Relaxed structures from a DFT study of CH3NHCH2 adsorbed on Al/Co-terminated CoAl(110)

They can include metastable forms and reference structures, such as a clean host or a free molecule. Learned potentials proposed many of the starting structures, and made any amorphous part.

A slab (Al32C2Co32H6N), relaxed in rev-vdW-DF2 with the first 32 atoms held:
73
Lattice="9.8332 0 0 -3.2777 9.2708 0 0 0 22.5" pbc="T T F"
Al 0 0 6
Co 2.458 0 6
Al 4.917 0 6
Co 7.375 0 6
Co -0.819 2.318 6
Al 1.639 2.318 6
Co 4.097 2.318 6
Al 6.555 2.318 6
Al -1.639 4.635 6
Co 0.819 4.635 6
Al 3.278 4.635 6
Co 5.736 4.635 6
Co -2.458 6.953 6
Al 0 6.953 6
Co 2.458 6.953 6
Al 4.917 6.953 6
Co 0.819 1.159 8.007
Al 3.278 1.159 8.007
Co 5.736 1.159 8.007
Al 8.194 1.159 8.007
Al 0 3.477 8.007
Co 2.458 3.477 8.007
Al 4.917 3.477 8.007
Co 7.375 3.477 8.007
Co -0.819 5.794 8.007
Al 1.639 5.794 8.007
Co 4.097 5.794 8.007
Al 6.555 5.794 8.007
Al -1.639 8.112 8.007
Co 0.819 8.112 8.007
Al 3.278 8.112 8.007
Co 5.736 8.112 8.007
Co 2.452 0.005 9.998
Co 7.384 0.014 10.019
Al 1.631 2.311 10.05
Co 4.084 2.32 9.994
Al 6.541 2.328 10.026
Co 9.007 2.298 10.028
Al -1.633 4.639 9.985
Co 0.827 4.627 9.994
Al 3.281 4.637 10.012
Co 5.732 4.647 9.997
Al 0.013 6.944 10.021
Co 2.469 6.95 9.997
Al 4.923 6.965 10.048
Co 7.368 6.952 9.988
Al 1.637 9.266 9.985
Al 6.554 9.267 10.017
Co 5.665 1.115 11.91
Co 7.393 3.563 11.911
Co -0.832 5.737 11.932
Co 0.869 8.145 11.933
Co 0.785 1.052 12.033
Co 2.485 3.504 11.951
Co 4.088 5.77 11.957
Al -1.535 8.03 12.047
Co 5.848 8.223 12.047
Al 3.244 1.165 12.135
Al 0.029 3.452 12.096
Al 4.947 3.459 12.13
Al 1.62 5.811 12.135
Al 6.537 5.843 12.146
Al 3.324 8.095 12.102
Al 8.054 1.26 12.227
C 9.605 0.059 13.683
H 0.649 0.847 13.741
N 8.421 0.839 14.183
H 6.673 8.608 14.445
H 7.695 0.172 14.474
H -0.425 2.546 14.923
C 8.676 1.804 15.268
H 7.74 2.326 15.509
H 9.069 1.297 16.165

A slab (Al32C2Co32H6N), relaxed in rev-vdW-DF2 with the first 32 atoms held:
73
Lattice="9.8332 0 0 -3.2777 9.2708 0 0 0 22.5" pbc="T T F"
Al 0 0 6
Co 2.458 0 6
Al 4.917 0 6
Co 7.375 0 6
Co -0.819 2.318 6
Al 1.639 2.318 6
Co 4.097 2.318 6
Al 6.555 2.318 6
Al -1.639 4.635 6
Co 0.819 4.635 6
Al 3.278 4.635 6
Co 5.736 4.635 6
Co -2.458 6.953 6
Al 0 6.953 6
Co 2.458 6.953 6
Al 4.917 6.953 6
Co 0.819 1.159 8.007
Al 3.278 1.159 8.007
Co 5.736 1.159 8.007
Al 8.194 1.159 8.007
Al 0 3.477 8.007
Co 2.458 3.477 8.007
Al 4.917 3.477 8.007
Co 7.375 3.477 8.007
Co -0.819 5.794 8.007
Al 1.639 5.794 8.007
Co 4.097 5.794 8.007
Al 6.555 5.794 8.007
Al -1.639 8.112 8.007
Co 0.819 8.112 8.007
Al 3.278 8.112 8.007
Co 5.736 8.112 8.007
Co 7.369 0 9.994
Al 9.818 0.011 10.012
Co -0.822 2.326 9.997
Al 1.638 2.32 10
Co 4.104 2.309 9.99
Al 6.558 2.317 10.012
Co 0.812 4.644 10.006
Al 3.294 4.625 10.015
Co 5.746 4.633 9.994
Co -2.45 6.94 9.995
Al -0.003 6.956 10.032
Co 2.429 6.966 10.021
Al 4.915 6.951 10.004
Co -0.806 9.264 9.993
Al -1.632 4.642 10.051
Al 1.636 9.266 10.058
Co 0.837 1.187 11.932
Co 2.451 3.441 11.933
Co 4.13 5.808 11.933
Co 5.712 8.095 11.936
Co 5.765 1.184 11.954
Co 7.363 3.447 11.953
Al 1.735 5.717 12.042
Al -1.735 8.171 11.988
Al 8.22 1.147 12.149
Al 3.287 1.165 12.076
Al -0.004 3.475 12.118
Al 4.904 3.486 12.143
Al 6.56 5.782 12.12
Co -0.78 5.886 12.074
Al 3.3 8.117 12.099
Co 0.817 8.046 12.164
C 0.364 6.572 13.685
H -0.661 6.093 13.895
N 0.42 7.97 14.094
H 1.111 5.994 14.262
H -0.511 8.343 14.324
H 2.359 7.893 14.915
H 4.765 0.155 15.174
C 1.382 8.334 15.153
H 1.035 7.964 16.132

A slab (Al32C2Co32H6N), relaxed in rev-vdW-DF2 with the first 32 atoms held:
73
Lattice="9.8332 0 0 -3.2777 9.2708 0 0 0 22.5" pbc="T T F"
Al 0 0 6
Co 2.458 0 6
Al 4.917 0 6
Co 7.375 0 6
Co -0.819 2.318 6
Al 1.639 2.318 6
Co 4.097 2.318 6
Al 6.555 2.318 6
Al -1.639 4.635 6
Co 0.819 4.635 6
Al 3.278 4.635 6
Co 5.736 4.635 6
Co -2.458 6.953 6
Al 0 6.953 6
Co 2.458 6.953 6
Al 4.917 6.953 6
Co 0.819 1.159 8.007
Al 3.278 1.159 8.007
Co 5.736 1.159 8.007
Al 8.194 1.159 8.007
Al 0 3.477 8.007
Co 2.458 3.477 8.007
Al 4.917 3.477 8.007
Co 7.375 3.477 8.007
Co -0.819 5.794 8.007
Al 1.639 5.794 8.007
Co 4.097 5.794 8.007
Al 6.555 5.794 8.007
Al -1.639 8.112 8.007
Co 0.819 8.112 8.007
Al 3.278 8.112 8.007
Co 5.736 8.112 8.007
Co 2.449 0.002 9.99
Co 7.381 0.001 9.998
Co -0.812 2.303 9.99
Co 4.08 2.33 9.999
Al 6.554 2.317 10.005
Co 0.836 4.628 9.997
Co 5.73 4.638 9.994
Al 8.184 4.643 10.018
Co 2.464 6.947 9.992
Co -2.461 6.96 9.998
Al 0 6.952 10.001
Al 4.919 6.956 10.012
Al 1.649 9.263 10.017
Al 0.004 0.005 10.056
Al 1.638 2.318 10.051
Al 3.277 4.635 10.056
Co 5.753 1.183 11.937
Co 7.34 3.456 11.936
Co -0.802 5.831 11.937
Co 0.801 8.077 11.93
Al 3.338 1.093 12.032
Al -0.092 3.523 12.013
Co 4.123 5.832 11.953
Co 5.716 8.088 11.957
Al 8.211 1.149 12.132
Co 0.876 1.256 12.103
Co 2.425 3.427 12.111
Al 4.904 3.491 12.099
Al 1.655 5.795 12.103
Al 6.579 5.784 12.142
Al -1.66 8.133 12.128
Al 3.255 8.131 12.14
C 1.476 1.674 13.989
N 2.073 3.046 14.068
H 1.325 3.702 14.321
H 2.22 0.978 14.413
H 0.579 1.61 14.629
H 3.973 2.529 14.84
C 3.133 3.193 15.091
H 3.492 4.231 15.089
H 2.745 2.925 16.089

A slab (Al32C2Co32H6N), relaxed in rev-vdW-DF2 with the first 32 atoms held:
73
Lattice="9.8332 0 0 -3.2777 9.2708 0 0 0 22.5" pbc="T T F"
Al 0 0 6
Co 2.458 0 6
Al 4.917 0 6
Co 7.375 0 6
Co -0.819 2.318 6
Al 1.639 2.318 6
Co 4.097 2.318 6
Al 6.555 2.318 6
Al -1.639 4.635 6
Co 0.819 4.635 6
Al 3.278 4.635 6
Co 5.736 4.635 6
Co -2.458 6.953 6
Al 0 6.953 6
Co 2.458 6.953 6
Al 4.917 6.953 6
Co 0.819 1.159 8.007
Al 3.278 1.159 8.007
Co 5.736 1.159 8.007
Al 8.194 1.159 8.007
Al 0 3.477 8.007
Co 2.458 3.477 8.007
Al 4.917 3.477 8.007
Co 7.375 3.477 8.007
Co -0.819 5.794 8.007
Al 1.639 5.794 8.007
Co 4.097 5.794 8.007
Al 6.555 5.794 8.007
Al -1.639 8.112 8.007
Co 0.819 8.112 8.007
Al 3.278 8.112 8.007
Co 5.736 8.112 8.007
Al 4.914 0.001 10.017
Co 7.37 -0.001 9.997
Co -0.809 2.323 10.022
Co 4.083 2.331 10.003
Al 6.554 2.315 10.011
Co 0.818 4.62 10.021
Al 3.279 4.637 10.03
Co 5.736 4.638 9.992
Al 8.192 4.634 10.013
Co -2.458 6.953 9.991
Al 0.003 6.957 10.004
Co 2.465 6.954 9.993
Al 4.923 6.958 10.013
Co -0.819 9.267 9.992
Al 6.548 9.261 9.999
Al 1.642 2.324 10.055
Co 0.797 1.091 11.908
Co 5.73 1.158 11.936
Co 7.374 3.467 11.926
Co -0.801 5.797 11.909
Co 4.13 5.818 11.93
Co 0.825 8.1 11.943
Co 5.745 8.111 11.943
Al 3.272 1.141 12.107
Al 8.177 1.147 12.129
Co 2.514 3.488 12.054
Al 4.944 3.478 12.116
Al 1.648 5.797 12.07
Al 6.58 5.794 12.134
Al -1.63 8.09 12.147
Al 3.283 8.117 12.144
Al -0.015 3.482 12.273
C 1.987 3.824 13.979
N 0.581 3.346 14.211
H 0.622 2.326 14.36
H 2.036 4.853 14.376
H 2.695 3.238 14.589
H -0.256 5.059 15.091
C -0.142 3.991 15.325
H -1.144 3.546 15.409
H 0.405 3.876 16.274
